Relaxed structures: amorphous Si92Zr8 oxynitride with 40% N

A learned potential made each cell by melting and quenching, and DFT then relaxed it at 0 K.

A cell of the glass, with its volume free (N24O36Si33Zr3), relaxed in r2SCAN+rVV10:
96
Lattice="10.7216 0 0 0 10.7216 0 0 0 10.7216" pbc="T T T"
N 4.152 1.34 0.133
O 4.84 9.443 0.07
N 0.021 1.517 0.2
N 1.534 3.487 0.417
N 7.975 2.748 0.647
O 1.652 7.848 0.56
O 3.504 5.483 0.693
Si 6.014 8.446 0.725
O 2.292 10.3 0.666
Si 7.758 1.04 0.907
N 10.387 9.62 0.893
N 9.181 4.861 0.985
Si 10.37 6.031 0.981
O 7.642 8.833 1.142
Si 2.308 4.62 1.285
Si 1.292 9.245 1.349
O 6.283 0.631 1.378
Si 4.822 1.275 1.685
Si 9.16 8.754 1.746
O 9.762 7.258 1.797
N 5.43 7.547 1.917
Zr 0.799 2.237 2.027
Si 8.636 3.652 2.025
O 1.043 5.661 1.972
O 4.967 2.808 2.172
O 8.49 0.767 2.392
O 4.052 0.421 2.832
O 9.951 3.103 2.797
N 2.676 4.165 2.907
O 1.521 9.386 2.942
O 5.16 5.149 3.145
O 7.578 4.078 3.152
Si 4.862 6.736 3.195
Si 4.356 3.781 3.276
O 9.189 9.209 3.303
O 1.641 1.605 3.618
Si 1.96 5.621 3.562
N 3.076 6.859 3.646
Si 8.75 10.675 3.802
Zr 2.562 10.666 4.122
O 9.851 0.888 4.555
O 4.559 3.127 4.739
Si 7.956 4.257 4.71
O 9.32 5.097 4.924
O 1.06 5.41 4.863
N 5.216 7.182 4.908
Si 3.57 7.672 5.09
O 7.722 10.32 5.059
O 3.431 9.252 5.2
O 8.144 2.788 5.339
O 6.87 5.078 5.487
Si 9.457 1.938 5.763
Si 10.619 4.768 5.81
N 10.719 3.062 6.11
Si 5.792 6.09 6.076
Si 4.231 3.514 6.284
N 1.719 0.716 6.433
O 2.597 3.477 6.37
O 2.797 7.065 6.386
O 4.649 5.044 6.62
Si 8.306 10.22 6.591
Si 1.456 2.371 6.714
O 9.647 9.216 6.704
O 8.907 0.981 6.971
O 4.865 2.43 7.297
O 10.513 5.549 7.273
N 6.437 6.889 7.466
Si 2.915 7.741 7.837
O 4.362 8.59 7.806
N 7.153 9.7 7.793
Si 5.958 8.455 7.996
Si 1.65 0.422 8.146
Si 10.491 9.027 8.107
N 1.247 8.147 8.304
N 1.555 2.208 8.522
Si 9.967 5.284 8.783
N 0.18 10.507 8.828
N 3.114 0.002 8.858
Zr 3.79 2.129 8.976
Si 6.868 6.345 9.048
O 9.279 8.49 9.12
N 8.223 5.322 9.186
N 3.024 6.716 9.195
N 10.004 3.64 9.299
O 3.683 4.067 9.253
Si 7.902 9.376 9.374
N 6.665 8.086 9.697
O 5.619 5.675 9.828
Si 1.476 7.229 9.778
Si 0.618 2.741 9.892
Si 4.006 5.501 9.856
N 0.149 6.171 10.028
N 8.361 0.091 10.259
Si 8.648 3.973 10.317
Si 10.148 0.07 10.36
Si 3.613 10.488 10.448

A cell of the glass, with its volume free (N26O39Si36Zr3), relaxed in r2SCAN+rVV10:
104
Lattice="10.9868 0 0 0 10.9868 0 0 0 10.9868" pbc="T T T"
O 5.032 1.658 0.099
Si 0.348 3.414 0.092
O 6.77 8.681 0.11
Si 3.052 9.234 0.174
O 1.585 4.481 0.318
O 7.408 0.886 0.585
Si 2.957 5.18 0.559
O 4.234 4.245 0.844
O 9.024 5.206 0.84
O 6.728 3.527 0.949
O 4.401 10.225 0.875
Si 8.569 10.758 0.885
Si 6.366 1.981 1.103
Si 5.76 4.844 1.053
O 9.824 0.691 1.208
N 2.605 1.287 1.302
O 2.226 8.487 1.304
Si 4.189 0.896 1.382
O 0.241 6.762 1.498
N 0.097 2.976 1.703
Si 9.707 6.246 1.843
O 8.713 7.519 1.758
O 2.762 6.062 2.029
Si 1.61 7.274 2.172
O 8.06 9.994 2.234
N 5.379 1.47 2.437
Si 10.159 1.73 2.418
O 5.876 5.423 2.539
Si 8.578 8.632 2.926
Zr 1.72 2.583 3.126
N 8.978 2.627 3.316
O 9.776 5.519 3.257
N 0.274 0.913 3.411
O 10.123 8.85 3.417
N 3.638 3.457 3.598
O 1.471 7.723 3.722
Zr 4.365 5.521 3.777
O 4.836 7.592 3.831
Si 4.938 2.419 3.86
Si 9.845 4.066 3.989
O 6.33 3.238 4.104
N 7.667 8.004 4.233
N 0.41 3.723 4.496
O 6.007 10.028 4.496
Si 7.803 2.758 4.585
Si 0.238 8.431 4.564
Si 5.976 8.385 4.659
Si 0.785 0.529 4.919
O 4.889 1.318 5.062
N 8.614 4.169 5.195
N 1.868 1.713 5.366
Si 6.117 0.344 5.484
N 0.587 9.892 5.453
N 7.582 1.359 5.627
Si 8.741 7.894 5.565
O 4.849 5.458 5.675
N 10.386 7.419 5.651
Si 1.226 3.215 5.902
O 8.824 9.461 6.115
O 2.168 4.553 6.18
N 5.7 7.915 6.308
O 10.124 0.634 6.632
Si 8.307 5.083 6.557
Si 10.306 9.967 6.663
Si 4.721 6.583 6.833
N 8.139 6.824 6.804
O 5.862 10.682 6.938
Si 8.622 1.264 7.039
O 6.983 4.448 7.197
O 3.181 6.62 7.306
O 9.713 4.995 7.476
N 0.669 2.941 7.565
Si 2.236 5.329 7.608
Si 6.751 7.535 7.626
Zr 10.318 7.123 7.9
N 8.781 2.674 7.955
O 10.638 9.124 7.995
O 8.095 0.219 8.147
O 0.948 6.103 8.205
Si 10.208 3.559 8.26
Si 6.724 10.39 8.259
N 5.532 6.565 8.393
Si 7.226 3.424 8.462
O 2.73 4.142 8.649
N 7.301 8.802 8.591
N 5.96 2.449 8.686
Si 1.972 2.681 8.762
N 3.201 1.511 9.25
Si 4.93 1.428 9.37
N 5.633 10.782 9.506
O 7.687 4.488 9.633
N 9.005 6.967 9.73
N 10.301 4.17 9.88
Si 4.78 6.761 9.922
N 0.991 2.139 10.121
Si 8.127 8.42 10.09
Si 8.977 5.274 10.213
O 3.322 6.105 10.28
N 4.264 8.392 10.301
O 2.11 10.338 10.47
Si 2.159 1.014 10.635
Si 5.484 9.534 10.618
O 8.955 9.73 10.666
O 5.845 6.074 10.983

A cell of the glass, with its volume free (N24O36Si33Zr3), relaxed in r2SCAN+rVV10:
96
Lattice="10.4693 0 0 0 10.4693 0 0 0 10.4693" pbc="T T T"
N 4.6 0.235 0.246
O 10.333 4.762 0.162
N 4.132 5.985 0.281
Si 6.743 3.537 0.418
O 1.786 0.242 0.518
Si 2.705 6.946 0.515
N 6.832 7.589 0.456
Si 3.195 9.941 0.782
Si 6.116 0.636 1.008
O 0.122 2.252 0.958
Si 8.352 7.67 1.088
N 8.973 9.294 1.217
O 6.283 2.217 1.269
N 6.461 4.859 1.509
Si 1.103 1.196 1.669
Si 4.82 5.472 1.79
N 2.275 7.353 2.034
O 3.887 4.215 2.301
O 8.54 6.662 2.343
O 6.371 10.135 2.293
O 8.448 1.294 2.422
N 2.421 1.869 2.518
N 3.479 9.715 2.506
Si 9.197 10.3 2.532
O 1.206 4.263 2.572
Si 7.691 5.295 2.609
O 0.302 0.186 2.669
N 8.775 4.031 2.787
Si 2.602 3.522 2.973
N 4.683 6.724 3.005
Si 3.437 7.999 3.025
Si 3.454 0.771 3.333
O 4.85 1.672 3.318
Si 8.575 2.469 3.527
Si 10.339 4.105 3.503
Si 6.816 9.627 3.773
O 8.437 9.716 3.874
O 10.142 2.526 4.038
O 6.897 5.512 4.006
O 6.439 8.141 4.151
Si 5.807 6.664 4.27
Si 5.806 1.72 4.644
N 2.61 3.617 4.726
O 3.471 8.448 4.731
N 7.373 2.348 4.763
N 0.073 5.115 4.832
O 5.919 0.059 4.861
O 3.083 0.824 4.977
O 2.385 6.335 5.313
Si 1.66 4.906 5.391
Si 3.263 2.341 5.69
O 0.982 8.688 5.72
O 4.893 2.46 5.757
O 5.33 6.304 5.801
Si 2.366 7.846 5.83
Si 7.651 2.704 6.52
N 7.954 6.637 6.461
Zr 9.408 5.054 6.618
O 6.533 8.866 6.585
O 9.138 9.274 6.647
Zr 4.69 9.362 6.634
O 7.162 4.325 6.665
O 0.519 0.72 6.759
N 9.321 2.959 6.806
Si 6.508 5.829 6.873
Si 7.96 8.226 6.924
Si 0.254 9.584 6.886
O 1.378 4.648 6.983
O 2.671 2.42 7.175
N 3.019 8.171 7.368
N 6.958 1.727 7.626
Si 10.262 1.854 7.724
O 4.572 0.36 7.9
Si 2.053 3.626 8.089
O 9.929 5.897 8.29
N 5.834 6.125 8.466
N 0.585 9.034 8.484
O 7.858 8.199 8.59
O 3.33 4.45 8.676
Si 2.008 8.171 8.776
N 9.373 0.92 8.871
N 0.687 2.9 8.856
O 5.369 8.749 8.87
Si 7.798 1.609 9.042
Si 5.392 10.37 9.237
Si 4.684 5.091 9.359
Si 6.435 7.552 9.356
Zr 9.247 9.488 9.623
N 1.625 6.71 9.666
O 5.558 3.783 9.78
Si 0.021 6.125 9.768
N 6.947 0.344 9.939
N 8.237 3.048 10.063
Si 10.023 3.205 10.227
O 2.995 8.612 10.189
O 9.558 7.272 10.447

A cell of the glass, with its volume free (N26O39Si36Zr3), relaxed in r2SCAN+rVV10:
104
Lattice="11.0717 0 0 0 11.0717 0 0 0 11.0717" pbc="T T T"
O 0.061 0.148 0.064
N 6.149 1.649 0.163
N 10.581 3.929 0.289
O 4.78 6.775 0.27
Si 8.853 4.023 0.401
O 4.483 9.436 0.429
Si 7.873 1.698 0.477
Si 2.97 2.964 0.495
N 7.885 5.386 0.52
Si 8.288 7.041 0.517
O 9.918 7.288 0.745
N 8.634 0.391 1.044
O 3.552 1.547 1.04
Zr 6.073 4.201 0.969
Si 0.585 2.95 1.199
Si 10.227 0.295 1.434
Si 5.106 1.442 1.552
O 8.018 3.083 1.55
O 2.001 3.659 1.658
Si 4.467 6.772 1.869
N 7.721 7.885 1.913
Si 4.255 9.655 1.995
N 10.893 1.82 2.145
O 2.91 6.506 2.195
O 2.647 9.859 2.247
O 5.434 2.828 2.382
O 5.335 5.465 2.409
N 10.735 10.081 2.433
N 5.196 11.041 2.375
Zr 9.779 8.067 2.486
N 4.952 8.209 2.628
O 0.904 7.989 2.895
Si 1.199 9.665 2.975
Si 6.597 8.054 3.213
O 9.805 6.301 3.443
Si 1.988 6.886 3.466
Si 10.812 2.176 3.807
O 6.832 9.54 3.934
Si 5.941 10.903 3.885
O 7.04 1.041 4.05
O 10.377 3.721 4.127
N 1.225 5.587 4.212
O 1.257 1.792 4.299
O 9.628 1.251 4.447
Si 10.612 5.328 4.417
N 6.691 6.861 4.427
O 1.45 10.032 4.547
O 2.731 7.767 4.622
Zr 5.501 4.722 4.692
O 4.657 10.993 4.856
Si 8.272 0.677 5.014
O 3.678 5.286 5.014
Si 2.162 5.126 5.568
Si 1.921 8.843 5.572
O 5.09 3.049 5.748
Si 1.704 2.006 5.855
O 1.829 3.6 5.979
O 10.299 5.762 5.962
Si 6.55 7.004 6.088
O 0.533 8.17 6.082
N 7.944 10.864 6.299
Si 3.914 10.991 6.292
O 0.325 1.479 6.533
N 6.243 5.324 6.463
O 5.236 7.901 6.51
N 3.172 1.438 6.588
N 3.021 9.535 6.654
Si 0.11 6.807 6.921
N 1.683 5.995 6.989
Si 4.269 2.748 7.119
O 5.115 10.501 7.308
Si 4.494 8.966 7.432
O 8.164 2.22 7.501
N 7.537 7.14 7.553
Si 8.142 0.565 7.738
Si 10.88 1.293 8.039
N 3.499 4.067 7.998
Si 6.901 5.545 7.99
O 9.659 0.277 8.301
N 10.383 7.206 8.321
O 8.231 4.684 8.398
Si 2.35 5.286 8.36
N 5.33 2.544 8.565
Si 8.822 7.425 8.595
O 1.119 0.686 8.734
N 10.457 2.846 8.684
Si 8.74 3.167 8.679
O 7.103 0.393 8.986
N 4.45 8.53 9.1
N 5.662 5.524 9.222
Si 4.686 4.024 9.25
O 3.109 6.323 9.342
O 1.219 4.735 9.38
Si 5.806 1.206 9.548
O 4.534 0.23 9.649
Si 4.574 6.869 9.725
Si 0.351 3.519 9.882
O 8.108 7.624 10.043
Si 3.931 9.883 10.091
Si 1.354 0.5 10.301
N 8.271 2.877 10.278
O 2.382 10.33 10.362
N 1.488 2.32 10.733
N 4.207 3.886 10.887

A cell of the glass, with its volume free (N24O36Si33Zr3), relaxed in r2SCAN+rVV10:
96
Lattice="10.597 0 0 0 10.597 0 0 0 10.597" pbc="T T T"
Si 4.026 0.831 0.048
Si 9.035 4.2 0.051
N 5.205 10.194 0.141
Si 9.161 1.149 0.181
N 9.748 2.689 0.244
Si 3.934 8.936 0.191
N 2.782 10.27 0.304
Si 6.865 10.125 0.533
N 10.418 0.02 0.701
O 9.395 7.635 0.818
O 7.678 0.896 0.872
O 4.227 4.892 0.928
N 6.808 6.892 0.893
O 4.163 2.155 0.959
Si 3.27 3.545 1.022
Si 7.143 5.217 1.265
O 4.205 7.761 1.305
N 8.865 5.124 1.53
O 2.191 6.332 1.682
Si 3.809 6.192 1.792
O 1.102 8.741 1.943
O 6.979 9.365 1.926
Si 9.337 6.627 2.137
Si 6.739 7.84 2.336
Si 0.243 10.089 2.258
O 2.611 3.607 2.506
O 6.455 4.695 2.631
Si 1.502 7.384 2.7
O 1.228 0.465 3.099
O 0.077 6.671 3.113
N 8.169 7.384 3.191
O 9.545 9.804 3.202
N 4.343 5.916 3.421
O 5.57 8.034 3.474
Si 2.702 3.673 4.104
Si 5.753 4.965 4.089
N 2.395 7.672 4.103
Si 8.712 8.743 4.066
Si 4.094 7.455 4.171
O 4.4 3.592 4.449
Si 1.647 0.711 4.654
O 9.609 3.608 4.776
N 2.015 2.342 4.871
O 1.962 4.921 4.872
N 7.333 9.329 4.927
O 5.747 0.993 4.971
N 6.711 3.524 4.978
Si 8.249 2.903 5.121
O 2.862 10.311 5.102
Si 5.356 2.538 5.348
N 6.329 6.114 5.269
O 9.74 8.137 5.262
Si 6.322 7.925 5.471
O 0.363 0.243 5.56
N 8.361 1.293 5.614
N 4.617 8.235 5.644
Si 7.009 0.219 5.707
Zr 1.007 6.796 5.706
Zr 0.657 3.469 6.078
Si 3.279 9.162 6.171
Si 9.801 0.789 6.573
Si 7.153 5.919 6.791
Si 9.004 8.285 6.784
N 4.719 2.372 6.897
O 8.614 5.218 6.938
N 7.4 7.643 6.856
N 2.165 7.96 6.852
O 0.496 5.293 7.016
N 10.325 2.207 7.312
N 9.141 9.89 7.294
N 6.579 0.104 7.468
O 10.114 7.323 7.504
O 3.367 9.889 7.657
O 2.256 3.347 7.753
O 6.282 5.137 7.903
Si 5.653 1.419 7.991
Si 9.636 5.812 8.141
Si 3.728 2.984 8.172
Si 2.458 8.679 8.385
Si 7.971 10.208 8.508
O 6.65 2.504 8.669
O 4.226 1.451 9.041
Si 6.221 4.041 9.102
O 8.42 6.662 9.122
O 8.721 0.847 9.223
O 4.562 3.962 9.158
O 1.12 9.077 9.222
O 1.222 1.088 9.33
Zr 0.638 2.988 9.252
N 10.031 4.756 9.379
O 3.521 8.053 9.472
N 7.613 9.173 9.861
Si 1.173 10.38 10.227
Si 8.09 7.581 10.378
O 2.187 3.481 10.471
N 7.21 4.279 10.454

A cell of the glass, with its volume free (N26O39Si36Zr3), relaxed in r2SCAN+rVV10:
104
Lattice="10.9755 0 0 0 10.9755 0 0 0 10.9755" pbc="T T T"
O 6.764 0.235 0.333
N 8.54 6.986 0.281
N 7.375 2.964 0.51
Si 10.442 1.532 0.574
Si 4.908 7.253 0.663
O 1.354 7.487 0.659
O 1.269 4.786 1.006
Si 10.68 4.364 1.149
N 3.735 5.999 1.199
O 10.623 0.111 1.357
Si 2.031 6.159 1.415
O 3.693 10.63 1.416
Si 7.851 7.851 1.569
N 10.033 2.833 1.656
N 6.173 7.66 1.7
N 8.253 9.542 1.735
Si 7.141 10.843 1.859
Si 8.301 2.878 1.952
O 10.167 5.56 2.107
Si 0.955 8.146 2.126
O 10.4 8.527 2.204
Si 9.788 10.03 2.284
N 7.892 1.294 2.591
Si 3.938 4.948 2.574
Si 4.254 10.123 2.899
N 5.959 10.316 2.897
N 2.976 3.737 3.038
O 8.072 4.208 3.017
N 1.697 6.838 3.011
O 8.166 7.002 3.049
O 1.69 9.328 2.998
Si 9.078 5.638 3.251
N 4.08 8.453 3.294
N 4.876 5.73 3.661
Zr 5.939 7.5 3.759
Si 2.542 8.114 3.843
O 9.648 10.634 3.792
Si 8.559 0.858 4.136
Si 5.998 10.381 4.633
N 4.318 10.861 4.581
Si 2.745 3.371 4.67
N 9.666 5.42 4.773
N 9.212 2.201 4.855
N 7.333 0.268 5.226
O 2.63 1.825 5.179
O 1.284 4.052 5.185
O 6.155 8.866 5.211
Zr 8.066 3.974 5.347
Si 5.031 5.235 5.262
O 6.652 5.521 5.382
O 2.173 8.237 5.423
N 4.254 3.749 5.531
Si 10.901 4.77 5.722
Si 3.528 0.653 5.869
O 4.316 6.388 6.17
Si 9.843 2.082 6.413
O 6.678 3.036 6.431
O 0.352 1.519 6.565
N 9.752 3.807 6.745
O 0.58 6.005 6.659
N 2.349 10.679 6.739
Si 5.097 2.907 6.773
Si 2.356 8.997 6.843
Si 7.833 10.87 6.842
O 8.368 9.293 6.905
N 4.654 1.278 7.095
O 8.889 1.053 7.292
Si 1.28 0.724 7.597
Si 4.507 7.104 7.607
O 3.692 8.495 7.585
O 6.028 7.611 7.683
Si 0.329 7.035 7.82
Si 7.144 8.784 7.928
N 1.129 8.465 7.987
N 6.591 10.462 8.013
O 4.763 3.793 8.081
O 2.158 1.72 8.527
Si 5.458 0.67 8.585
O 0.319 10.866 8.607
O 0.293 3.508 8.744
O 3.877 6.095 8.749
Zr 9.593 4.588 8.847
N 10.211 6.603 8.938
N 7.919 7.956 9.16
N 6.497 1.977 9.313
Si 4.042 4.549 9.295
N 7.5 4.914 9.366
Si 0.794 9.534 9.376
Si 1.487 2.814 9.524
O 4.438 10.949 9.716
O 2.636 3.93 9.774
Si 7.307 6.524 9.991
Si 9.408 7.764 9.963
Si 6.564 3.637 10.089
O 10.471 8.972 10.181
O 2.072 9.905 10.293
O 5.767 6.671 10.387
O 9.171 1.25 10.503
O 5.082 4.177 10.501
Si 7.534 1.473 10.588
O 9.956 4.52 10.724
O 0.848 2.012 10.818
Si 3.623 10.052 10.834
O 4.133 8.518 10.97
